Relaxed surfaces of Cu15Mg13Be5 (Cm)

Miller indices refer to the conventional cell with roughly a = 8.6 Å, b = 5.0 Å, c = 22.4 Å, beta = 101.1°. A slab's termination, or an adsorbate's site, needn't be the most stable one. Unless it was free, the lattice is the bulk crystal's, which may come from another functional.

A (001) slab (5 Be, 15 Cu and 13 Mg atoms), relaxed in r2SCAN with the first 19 atoms held:
33
Lattice="4.963 0 0 -2.4815 4.3122 0 0 0 34.5964" pbc="T T F"
Be 0 0.307 11.815
Mg 0 3.179 12.243
Cu 1.239 1.02 13.691
Cu 3.724 1.02 13.691
Cu 2.482 3.178 13.69
Mg 0 3.173 15.089
Be 2.482 1.737 15.54
Mg 0 0.297 16.086
Cu 2.482 0.296 17.402
Cu -1.243 2.45 17.408
Cu 1.243 2.45 17.408
Mg 0 0.29 19.177
Be 2.482 1.719 19.169
Be 0 3.174 19.154
Cu 2.482 0.285 20.922
Cu -1.239 2.444 20.918
Cu 1.239 2.444 20.918
Mg 0 0.285 22.265
Be 0 3.156 22.789
Mg 0 0.307 7.535
Mg 0 3.18 7.577
Mg 2.482 1.744 8.469
Cu 0 1.737 9.929
Cu -1.246 3.902 9.929
Cu 1.246 3.902 9.929
Mg 2.482 1.741 11.331
Mg 2.482 1.723 23.246
Cu 0 1.723 24.641
Cu -1.239 3.876 24.64
Cu 1.239 3.876 24.64
Mg 2.482 1.72 26.1
Mg 0 0.283 26.994
Mg 0 3.156 27.031

A (001) slab with Cl added as an adsorbate (15 Be, 1 Cl, 45 Cu and 39 Mg atoms), relaxed in r2SCAN with the first 45 atoms held:
100
Lattice="-7.4446 4.3122 0 -7.4446 -4.3122 0 0 0 34.5964" pbc="T T F"
Mg -7.445 -4.003 6.295
Mg -12.408 -1.13 6.336
Mg -7.445 -1.13 6.336
Mg -2.482 -1.13 6.336
Mg -9.926 0.309 6.295
Mg -4.963 0.309 6.295
Mg -9.926 -2.567 7.247
Mg -4.963 -2.567 7.247
Mg -7.445 1.745 7.247
Cu -7.445 -2.574 8.686
Cu -13.653 -0.408 8.686
Cu -11.162 -0.408 8.686
Cu -8.69 -0.408 8.686
Cu -6.199 -0.408 8.686
Cu -3.727 -0.408 8.686
Cu -1.236 -0.408 8.686
Cu -9.926 1.739 8.686
Cu -4.963 1.739 8.686
Mg -9.926 -2.569 10.125
Mg -4.963 -2.569 10.125
Mg -7.445 1.743 10.125
Be -7.445 -4.005 10.565
Be -9.926 0.307 10.565
Be -4.963 0.307 10.565
Mg -12.408 -1.134 10.993
Mg -7.445 -1.134 10.993
Mg -2.482 -1.134 10.993
Cu -8.684 -3.293 12.441
Cu -6.205 -3.293 12.441
Cu -9.926 -1.134 12.44
Cu -4.963 -1.134 12.44
Cu -11.165 1.02 12.441
Cu -8.687 1.02 12.441
Cu -6.202 1.02 12.441
Cu -3.724 1.02 12.441
Cu -7.445 3.178 12.44
Mg -12.408 -1.14 13.839
Mg -7.445 -1.14 13.839
Mg -2.482 -1.14 13.839
Be -9.926 -2.575 14.29
Be -4.963 -2.575 14.29
Be -7.445 1.737 14.29
Mg -7.445 -4.015 14.836
Mg -9.926 0.297 14.836
Mg -4.963 0.297 14.836
Cu -11.165 -1.861 16.169
Cu -8.688 -1.858 16.154
Cu -6.202 -1.861 16.169
Cu -3.726 -1.865 16.158
Cu -12.411 0.297 16.156
Cu -7.443 0.299 16.157
Cu -2.48 0.301 16.161
Cu -6.206 2.449 16.154
Cu -8.683 2.451 16.159
Mg -7.448 -4.018 17.918
Be -9.913 -2.58 17.933
Be -4.959 -2.594 17.933
Be -12.427 -1.139 17.916
Be -7.459 -1.131 17.916
Be -2.485 -1.142 17.907
Mg -9.93 0.294 17.918
Mg -4.959 0.29 17.928
Be -7.44 1.727 17.929
Cu -11.175 -1.866 19.669
Cu -8.68 -1.865 19.686
Cu -6.208 -1.859 19.669
Cu -3.723 -1.858 19.674
Cu -12.407 0.284 19.683
Cu -7.449 0.293 19.69
Cu -2.49 0.287 19.671
Cu -8.692 2.45 19.676
Cu -6.209 2.448 19.692
Mg -7.456 -4.028 20.993
Mg -9.929 0.3 20.993
Mg -4.966 0.29 21.026
Be -12.412 -1.172 21.542
Be -7.427 -1.133 21.542
Be -2.499 -1.139 21.557
Mg -9.936 -2.592 21.971
Mg -4.963 -2.575 21.971
Mg -7.453 1.731 22.019
Cu -7.456 -2.585 23.351
Cu -13.661 -0.434 23.354
Cu -11.175 -0.423 23.352
Cu -8.689 -0.419 23.355
Cu -1.265 -0.421 23.441
Cu -9.946 1.741 23.44
Cu -6.205 -0.438 23.451
Cu -3.729 -0.428 23.484
Cu -4.959 1.729 23.45
Mg -9.926 -2.56 24.784
Mg -4.988 -2.604 24.783
Mg -7.463 1.733 24.88
Mg -7.432 -4.002 25.724
Mg -9.94 0.264 25.724
Mg -7.495 -1.165 25.759
Mg -12.423 -1.103 25.759
Mg -5.009 0.314 25.826
Mg -2.466 -1.163 25.896
Cl -3.778 -0.398 27.749

A (001) slab with Cl added as an adsorbate (15 Be, 1 Cl, 45 Cu and 39 Mg atoms), relaxed in r2SCAN with the first 54 atoms held:
100
Lattice="-7.4446 4.3122 0 -7.4446 -4.3122 0 0 0 34.5964" pbc="T T F"
Mg -12.408 -1.158 6.32
Mg -7.445 -1.158 6.32
Mg -2.482 -1.158 6.32
Mg -7.445 -4.031 6.357
Mg -9.926 0.282 6.357
Mg -4.963 0.282 6.357
Mg -9.926 -2.594 7.263
Mg -4.963 -2.594 7.263
Mg -7.445 1.718 7.263
Cu -7.445 -2.591 8.708
Cu -13.647 -0.438 8.709
Cu -11.168 -0.438 8.709
Cu -8.684 -0.438 8.709
Cu -6.205 -0.438 8.709
Cu -3.721 -0.438 8.709
Cu -1.242 -0.438 8.709
Cu -9.926 1.721 8.708
Cu -4.963 1.721 8.708
Mg -9.926 -2.592 10.128
Mg -4.963 -2.592 10.128
Mg -7.445 1.72 10.128
Be -12.408 -1.156 10.558
Be -7.445 -1.156 10.558
Be -2.482 -1.156 10.558
Mg -7.445 -4.027 11.082
Mg -9.926 0.285 11.082
Mg -4.963 0.285 11.082
Cu -11.169 -1.868 12.428
Cu -8.683 -1.868 12.428
Cu -6.206 -1.868 12.428
Cu -3.72 -1.868 12.428
Cu -12.408 0.285 12.424
Cu -7.445 0.285 12.424
Cu -2.482 0.285 12.424
Cu -8.687 2.444 12.428
Cu -6.202 2.444 12.428
Mg -7.445 -4.022 14.17
Be -9.926 -2.593 14.178
Be -4.963 -2.593 14.178
Be -12.408 -1.138 14.192
Be -7.445 -1.138 14.192
Be -2.482 -1.138 14.192
Mg -9.926 0.29 14.17
Mg -4.963 0.29 14.17
Be -7.445 1.719 14.178
Cu -11.165 -1.862 15.939
Cu -8.687 -1.862 15.939
Cu -6.202 -1.862 15.939
Cu -3.724 -1.862 15.939
Cu -12.408 0.296 15.944
Cu -7.445 0.296 15.944
Cu -2.482 0.296 15.944
Cu -8.684 2.45 15.939
Cu -6.206 2.45 15.939
Mg -7.444 -4.016 17.257
Mg -9.927 0.294 17.26
Mg -4.962 0.298 17.26
Be -9.927 -2.578 17.81
Be -4.963 -2.576 17.814
Be -7.447 1.732 17.814
Mg -12.406 -1.144 18.266
Mg -7.445 -1.142 18.254
Mg -2.482 -1.143 18.255
Cu -8.681 -3.3 19.663
Cu -6.206 -3.302 19.659
Cu -9.924 -1.142 19.674
Cu -4.964 -1.135 19.661
Cu -11.164 1.011 19.66
Cu -8.691 1.013 19.661
Cu -6.199 1.014 19.66
Cu -3.72 1.014 19.675
Cu -7.442 3.175 19.659
Mg -7.447 -1.154 21.086
Mg -12.409 -1.139 21.119
Mg -2.47 -1.129 21.087
Be -9.94 0.285 21.535
Be -4.96 0.315 21.534
Be -7.433 -4.022 21.557
Mg -9.921 -2.581 22.03
Mg -4.964 -2.584 21.978
Mg -7.44 1.737 21.978
Cu -8.688 -0.431 23.374
Cu -6.198 -0.424 23.37
Cu -3.716 -0.415 23.374
Cu -9.921 1.731 23.37
Cu -7.426 -2.593 23.456
Cu -13.646 -0.423 23.499
Cu -11.168 -0.413 23.463
Cu -1.218 -0.43 23.457
Cu -4.97 1.732 23.462
Mg -4.943 -2.561 24.794
Mg -7.447 1.711 24.793
Mg -9.907 -2.587 24.891
Mg -2.495 -1.159 25.743
Mg -7.435 -1.118 25.743
Mg -12.363 -1.166 25.844
Mg -9.88 0.314 25.773
Mg -4.952 0.253 25.772
Mg -7.455 -4.006 25.923
Cl -13.581 -0.462 27.778

A (001) slab with Cl added as an adsorbate (15 Be, 1 Cl, 45 Cu and 39 Mg atoms), relaxed in r2SCAN with the first 45 atoms held:
100
Lattice="-7.4446 4.3122 0 -7.4446 -4.3122 0 0 0 34.5964" pbc="T T F"
Mg -7.445 -4.003 6.295
Mg -12.408 -1.13 6.336
Mg -7.445 -1.13 6.336
Mg -2.482 -1.13 6.336
Mg -9.926 0.309 6.295
Mg -4.963 0.309 6.295
Mg -9.926 -2.567 7.247
Mg -4.963 -2.567 7.247
Mg -7.445 1.745 7.247
Cu -7.445 -2.574 8.686
Cu -13.653 -0.408 8.686
Cu -11.162 -0.408 8.686
Cu -8.69 -0.408 8.686
Cu -6.199 -0.408 8.686
Cu -3.727 -0.408 8.686
Cu -1.236 -0.408 8.686
Cu -9.926 1.739 8.686
Cu -4.963 1.739 8.686
Mg -9.926 -2.569 10.125
Mg -4.963 -2.569 10.125
Mg -7.445 1.743 10.125
Be -7.445 -4.005 10.565
Be -9.926 0.307 10.565
Be -4.963 0.307 10.565
Mg -12.408 -1.134 10.993
Mg -7.445 -1.134 10.993
Mg -2.482 -1.134 10.993
Cu -8.684 -3.293 12.441
Cu -6.205 -3.293 12.441
Cu -9.926 -1.134 12.44
Cu -4.963 -1.134 12.44
Cu -11.165 1.02 12.441
Cu -8.687 1.02 12.441
Cu -6.202 1.02 12.441
Cu -3.724 1.02 12.441
Cu -7.445 3.178 12.44
Mg -12.408 -1.14 13.839
Mg -7.445 -1.14 13.839
Mg -2.482 -1.14 13.839
Be -9.926 -2.575 14.29
Be -4.963 -2.575 14.29
Be -7.445 1.737 14.29
Mg -7.445 -4.015 14.836
Mg -9.926 0.297 14.836
Mg -4.963 0.297 14.836
Cu -11.168 -1.861 16.152
Cu -8.691 -1.857 16.158
Cu -6.203 -1.862 16.16
Cu -3.723 -1.862 16.16
Cu -12.408 0.3 16.16
Cu -7.442 0.302 16.167
Cu -2.485 0.302 16.167
Cu -8.68 2.455 16.158
Cu -6.203 2.451 16.152
Mg -7.448 -4.011 17.92
Be -9.933 -2.567 17.931
Be -4.963 -2.579 17.927
Be -12.408 -1.145 17.911
Be -7.451 -1.143 17.913
Be -2.475 -1.143 17.913
Mg -9.923 0.301 17.92
Mg -4.963 0.292 17.924
Be -7.438 1.745 17.931
Cu -11.17 -1.854 19.691
Cu -8.684 -1.857 19.684
Cu -6.205 -1.854 19.671
Cu -3.721 -1.854 19.671
Cu -12.408 0.292 19.668
Cu -7.445 0.296 19.671
Cu -2.481 0.296 19.671
Cu -8.686 2.455 19.684
Cu -6.201 2.458 19.691
Mg -7.445 -4.009 21.003
Mg -9.925 0.303 21.003
Mg -4.963 0.295 21.005
Be -7.432 -1.145 21.537
Be -2.494 -1.145 21.537
Be -12.408 -1.125 21.553
Mg -9.915 -2.583 22.002
Mg -4.963 -2.565 21.978
Mg -7.456 1.729 22.002
Cu -7.432 -2.571 23.427
Cu -13.658 -0.426 23.386
Cu -11.158 -0.426 23.386
Cu -8.675 -0.419 23.386
Cu -6.202 -0.426 23.428
Cu -3.724 -0.426 23.428
Cu -1.251 -0.419 23.386
Cu -9.939 1.742 23.427
Cu -4.963 1.746 23.376
Mg -4.963 -2.609 24.793
Mg -9.902 -2.567 24.853
Mg -7.469 1.745 24.853
Mg -7.481 -4.04 25.747
Mg -9.89 0.273 25.747
Mg -4.963 0.431 25.663
Mg -12.408 -1.081 25.787
Mg -7.418 -1.147 25.814
Mg -2.508 -1.147 25.814
Cl -4.963 -1.293 27.306

A (001) slab with OH added as an adsorbate (15 Be, 45 Cu, 1 H, 39 Mg and 1 O atoms), relaxed in r2SCAN with the first 45 atoms held:
101
Lattice="-7.4446 4.3122 0 -7.4446 -4.3122 0 0 0 34.5964" pbc="T T F"
Mg -7.445 -4.003 6.295
Mg -12.408 -1.13 6.336
Mg -7.445 -1.13 6.336
Mg -2.482 -1.13 6.336
Mg -9.926 0.309 6.295
Mg -4.963 0.309 6.295
Mg -9.926 -2.567 7.247
Mg -4.963 -2.567 7.247
Mg -7.445 1.745 7.247
Cu -7.445 -2.574 8.686
Cu -13.653 -0.408 8.686
Cu -11.162 -0.408 8.686
Cu -8.69 -0.408 8.686
Cu -6.199 -0.408 8.686
Cu -3.727 -0.408 8.686
Cu -1.236 -0.408 8.686
Cu -9.926 1.739 8.686
Cu -4.963 1.739 8.686
Mg -9.926 -2.569 10.125
Mg -4.963 -2.569 10.125
Mg -7.445 1.743 10.125
Be -7.445 -4.005 10.565
Be -9.926 0.307 10.565
Be -4.963 0.307 10.565
Mg -12.408 -1.134 10.993
Mg -7.445 -1.134 10.993
Mg -2.482 -1.134 10.993
Cu -8.684 -3.293 12.441
Cu -6.205 -3.293 12.441
Cu -9.926 -1.134 12.44
Cu -4.963 -1.134 12.44
Cu -11.165 1.02 12.441
Cu -8.687 1.02 12.441
Cu -6.202 1.02 12.441
Cu -3.724 1.02 12.441
Cu -7.445 3.178 12.44
Mg -12.408 -1.14 13.839
Mg -7.445 -1.14 13.839
Mg -2.482 -1.14 13.839
Be -9.926 -2.575 14.29
Be -4.963 -2.575 14.29
Be -7.445 1.737 14.29
Mg -7.445 -4.015 14.836
Mg -9.926 0.297 14.836
Mg -4.963 0.297 14.836
Cu -8.685 2.452 16.149
Cu -11.164 -1.86 16.158
Cu -8.685 -1.861 16.162
Cu -6.198 -1.856 16.15
Cu -3.724 -1.86 16.159
Cu -12.407 0.303 16.168
Cu -7.446 0.301 16.167
Cu -2.478 0.298 16.166
Cu -6.207 2.455 16.162
Mg -7.444 -4.012 17.92
Be -9.929 -2.576 17.93
Be -4.97 -2.567 17.932
Be -7.428 -1.151 17.913
Be -2.476 -1.157 17.915
Be -12.404 -1.142 17.916
Mg -9.924 0.288 17.923
Mg -4.961 0.302 17.917
Be -7.455 1.747 17.929
Cu -11.169 -1.86 19.679
Cu -8.677 -1.863 19.671
Cu -6.205 -1.861 19.692
Cu -3.72 -1.858 19.686
Cu -12.407 0.296 19.674
Cu -7.444 0.295 19.669
Cu -2.48 0.287 19.67
Cu -8.689 2.448 19.696
Cu -6.202 2.453 19.676
Mg -7.44 -4.024 21
Mg -9.927 0.295 21.009
Mg -4.964 0.286 20.994
Be -12.408 -1.129 21.527
Be -7.44 -1.131 21.537
Be -2.48 -1.142 21.561
Mg -9.933 -2.579 21.974
Mg -4.971 -2.582 22.024
Mg -7.433 1.731 22.01
Cu -4.958 1.731 23.346
Cu -7.459 -2.582 23.374
Cu -13.639 -0.417 23.419
Cu -11.166 -0.416 23.397
Cu -8.683 -0.437 23.414
Cu -6.205 -0.436 23.421
Cu -3.724 -0.442 23.398
Cu -1.239 -0.417 23.416
Cu -9.903 1.732 23.405
Mg -9.908 -2.586 24.8
Mg -4.976 -2.586 24.903
Mg -7.438 1.725 24.876
Mg -12.36 -1.197 25.728
Mg -4.919 0.331 25.705
Mg -7.455 -4.058 25.755
Mg -2.488 -1.152 25.821
Mg -7.458 -1.112 25.791
Mg -9.932 0.295 25.78
O -6.359 -2.592 26.559
H -5.922 -2.597 27.416

A (001) slab with OH added as an adsorbate (15 Be, 45 Cu, 1 H, 39 Mg and 1 O atoms), relaxed in r2SCAN with the first 54 atoms held:
101
Lattice="-7.4446 4.3122 0 -7.4446 -4.3122 0 0 0 34.5964" pbc="T T F"
Mg -12.408 -1.158 6.32
Mg -7.445 -1.158 6.32
Mg -2.482 -1.158 6.32
Mg -7.445 -4.031 6.357
Mg -9.926 0.282 6.357
Mg -4.963 0.282 6.357
Mg -9.926 -2.594 7.263
Mg -4.963 -2.594 7.263
Mg -7.445 1.718 7.263
Cu -7.445 -2.591 8.708
Cu -13.647 -0.438 8.709
Cu -11.168 -0.438 8.709
Cu -8.684 -0.438 8.709
Cu -6.205 -0.438 8.709
Cu -3.721 -0.438 8.709
Cu -1.242 -0.438 8.709
Cu -9.926 1.721 8.708
Cu -4.963 1.721 8.708
Mg -9.926 -2.592 10.128
Mg -4.963 -2.592 10.128
Mg -7.445 1.72 10.128
Be -12.408 -1.156 10.558
Be -7.445 -1.156 10.558
Be -2.482 -1.156 10.558
Mg -7.445 -4.027 11.082
Mg -9.926 0.285 11.082
Mg -4.963 0.285 11.082
Cu -11.169 -1.868 12.428
Cu -8.683 -1.868 12.428
Cu -6.206 -1.868 12.428
Cu -3.72 -1.868 12.428
Cu -12.408 0.285 12.424
Cu -7.445 0.285 12.424
Cu -2.482 0.285 12.424
Cu -8.687 2.444 12.428
Cu -6.202 2.444 12.428
Mg -7.445 -4.022 14.17
Be -9.926 -2.593 14.178
Be -4.963 -2.593 14.178
Be -12.408 -1.138 14.192
Be -7.445 -1.138 14.192
Be -2.482 -1.138 14.192
Mg -9.926 0.29 14.17
Mg -4.963 0.29 14.17
Be -7.445 1.719 14.178
Cu -11.165 -1.862 15.939
Cu -8.687 -1.862 15.939
Cu -6.202 -1.862 15.939
Cu -3.724 -1.862 15.939
Cu -12.408 0.296 15.944
Cu -7.445 0.296 15.944
Cu -2.482 0.296 15.944
Cu -8.684 2.45 15.939
Cu -6.206 2.45 15.939
Mg -7.443 -4.018 17.26
Mg -9.925 0.296 17.26
Mg -4.962 0.294 17.262
Be -9.927 -2.578 17.814
Be -4.965 -2.582 17.813
Be -7.447 1.728 17.811
Mg -12.406 -1.146 18.257
Mg -7.445 -1.144 18.259
Mg -2.481 -1.142 18.262
Cu -8.679 -3.299 19.661
Cu -6.203 -3.3 19.673
Cu -9.925 -1.136 19.666
Cu -4.962 -1.144 19.667
Cu -11.165 1.012 19.67
Cu -8.686 1.014 19.677
Cu -6.2 1.012 19.664
Cu -3.725 1.015 19.665
Cu -7.443 3.169 19.664
Mg -12.41 -1.13 21.091
Mg -7.439 -1.135 21.097
Mg -2.48 -1.146 21.106
Be -7.439 -4.029 21.538
Be -4.962 0.281 21.528
Be -9.924 0.299 21.555
Mg -9.933 -2.581 21.99
Mg -4.969 -2.578 22.041
Mg -7.433 1.732 22.025
Cu -7.457 -2.581 23.402
Cu -13.649 -0.409 23.446
Cu -11.167 -0.406 23.417
Cu -8.686 -0.431 23.438
Cu -6.193 -0.431 23.444
Cu -3.723 -0.434 23.422
Cu -1.235 -0.41 23.44
Cu -9.901 1.731 23.428
Cu -4.957 1.729 23.37
Mg -9.906 -2.577 24.82
Mg -4.978 -2.571 24.928
Mg -7.437 1.744 24.892
Mg -12.363 -1.18 25.726
Mg -7.456 -4.045 25.829
Mg -7.454 -1.1 25.776
Mg -2.483 -1.139 25.81
Mg -9.934 0.308 25.83
Mg -4.912 0.35 25.754
O -6.361 -2.557 26.594
H -5.92 -2.552 27.449
